Relaxed structures from a DFT study of N on O's site in HfO2 (Pca21); on the O site with 3 Hf at a mean 2.10 Å

They can include metastable forms, forms that only their symmetry keeps from distorting, and reference structures, such as a clean host or a free molecule. Many lattices were held, and may come from another functional. Learned potentials proposed many of the starting structures, and made any amorphous part.

A supercell with the defect (48 Hf, 1 N and 95 O atoms, net moment 1 μB), relaxed in HSE06:
144
Lattice="-5.2461 -10.0602 5.0588 -5.2461 5.0301 -10.1176 5.2461 -5.0301 -10.1176" pbc="T T T"
Hf -0.167 -1.177 -17.702
O -1.42 -4.816 -16.44
O -1.379 0.218 -16.448
O -0.691 -2.148 -15.877
Hf -2.454 -6.203 -15.18
Hf 0.17 -3.851 -15.172
Hf -2.417 -1.103 -15.155
O -3.84 -5.224 -13.916
O -1.219 -4.839 -13.916
O -3.833 -0.181 -13.899
O -1.193 0.212 -13.895
O -4.541 -7.897 -13.358
O -1.917 -7.199 -13.366
O 0.705 -2.864 -13.358
O -1.917 -2.157 -13.353
O -4.569 -2.892 -13.312
Hf -2.79 -8.888 -12.647
Hf -5.416 -6.21 -12.633
Hf -0.174 -6.203 -12.648
Hf 2.451 -3.862 -12.645
Hf -2.801 -3.848 -12.646
Hf -0.166 -1.175 -12.635
Hf -2.792 1.181 -12.628
O -4.016 -10.252 -11.384
O -1.4 -9.872 -11.385
O -4.023 -5.224 -11.382
O 1.218 -5.224 -11.387
O -1.404 -4.839 -11.386
O 3.843 -4.844 -11.386
O -4.029 -0.19 -11.376
O -1.404 0.188 -11.375
O -3.318 -7.892 -10.835
O -5.94 -7.191 -10.82
O -0.702 -7.198 -10.837
O -3.319 -2.866 -10.824
O 1.92 -2.869 -10.833
O -5.949 -2.17 -10.824
O -0.697 -2.167 -10.826
O -3.324 2.167 -10.826
Hf -2.448 -11.235 -10.115
Hf -5.053 -8.88 -10.114
Hf 0.169 -8.894 -10.126
Hf -2.444 -6.2 -10.116
Hf 2.802 -6.21 -10.12
Hf -5.069 -3.86 -10.116
Hf 0.174 -3.862 -10.117
Hf -2.448 -1.175 -10.109
Hf -5.074 1.171 -10.112
O -3.832 -10.249 -8.852
O -1.215 -9.871 -8.854
O -3.834 -5.218 -8.855
O 1.41 -5.226 -8.855
O -6.457 -4.841 -8.852
O -1.212 -4.842 -8.855
O 4.032 -4.849 -8.857
O -6.452 0.171 -8.863
O -1.211 0.187 -8.851
O -3.833 -0.19 -8.85
O -1.919 -12.233 -8.307
O -4.527 -7.885 -8.303
O 0.712 -7.891 -8.313
O -7.162 -7.193 -8.295
O -1.909 -7.198 -8.302
O 3.351 -7.213 -8.336
O -4.54 -2.862 -8.302
O 0.708 -2.869 -8.303
O -7.169 -2.168 -8.297
O -1.915 -2.17 -8.3
O -4.536 2.165 -8.302
Hf -0.173 -11.243 -7.588
Hf -2.789 -8.888 -7.584
Hf 2.447 -8.896 -7.628
Hf -5.412 -6.202 -7.584
Hf -0.165 -6.205 -7.59
Hf -8.039 -3.86 -7.582
Hf -2.792 -3.86 -7.583
Hf 2.454 -3.861 -7.591
Hf -5.415 -1.178 -7.584
Hf -0.17 -1.178 -7.583
Hf -2.793 1.171 -7.582
O 1.217 -10.287 -6.331
O -4.026 -10.249 -6.322
O -1.408 -9.882 -6.322
O -9.272 -5.225 -6.325
O -4.023 -5.22 -6.326
O 1.234 -5.232 -6.318
O -6.645 -4.84 -6.323
O -1.396 -4.849 -6.326
O -4.035 -0.187 -6.324
O -1.405 0.184 -6.324
O -0.707 -12.237 -5.773
O -3.313 -7.896 -5.771
N 1.916 -7.874 -5.777
O -5.944 -7.2 -5.774
O -0.67 -7.211 -5.777
O -8.567 -2.876 -5.766
O -3.325 -2.863 -5.776
O 1.927 -2.871 -5.772
O -5.948 -2.161 -5.775
O -0.701 -2.173 -5.772
O -3.323 2.165 -5.773
Hf 0.175 -13.921 -5.054
Hf -2.452 -11.244 -5.051
Hf -5.07 -8.889 -5.052
Hf -7.691 -6.203 -5.054
Hf -2.44 -6.206 -5.052
Hf -5.07 -3.855 -5.056
Hf -2.45 -1.174 -5.055
Hf 0.154 -8.924 -5.048
Hf 0.178 -3.857 -5.05
O -3.841 -10.257 -3.794
O -1.231 -9.893 -3.779
O -9.082 -5.224 -3.795
O -3.832 -5.221 -3.803
O -6.457 -4.844 -3.796
O -1.208 -4.848 -3.797
O -3.84 -0.19 -3.798
O -1.216 0.186 -3.797
O -1.915 -12.239 -3.242
O -4.538 -7.896 -3.245
O -7.161 -7.2 -3.246
O -1.919 -7.203 -3.248
O -4.539 -2.863 -3.248
O 0.71 -2.859 -3.246
O -1.917 -2.171 -3.249
Hf -2.794 -8.895 -2.524
Hf -5.414 -6.208 -2.529
Hf -0.167 -6.213 -2.519
Hf -2.791 -3.861 -2.528
Hf -0.17 -1.173 -2.528
O -4.028 -10.255 -1.265
O -1.405 -9.872 -1.259
O -4.027 -5.223 -1.277
O -1.407 -4.846 -1.269
O -3.326 -7.898 -0.716
O -5.947 -7.201 -0.718
O -3.325 -2.871 -0.718
O -0.7 -2.176 -0.73
Hf -2.447 -11.237 0.009
Hf -5.072 -8.89 0.004
Hf -2.448 -6.212 -0.001
O -3.852 -5.234 1.245
O -3.837 -10.251 1.263
O -4.542 -7.901 1.816
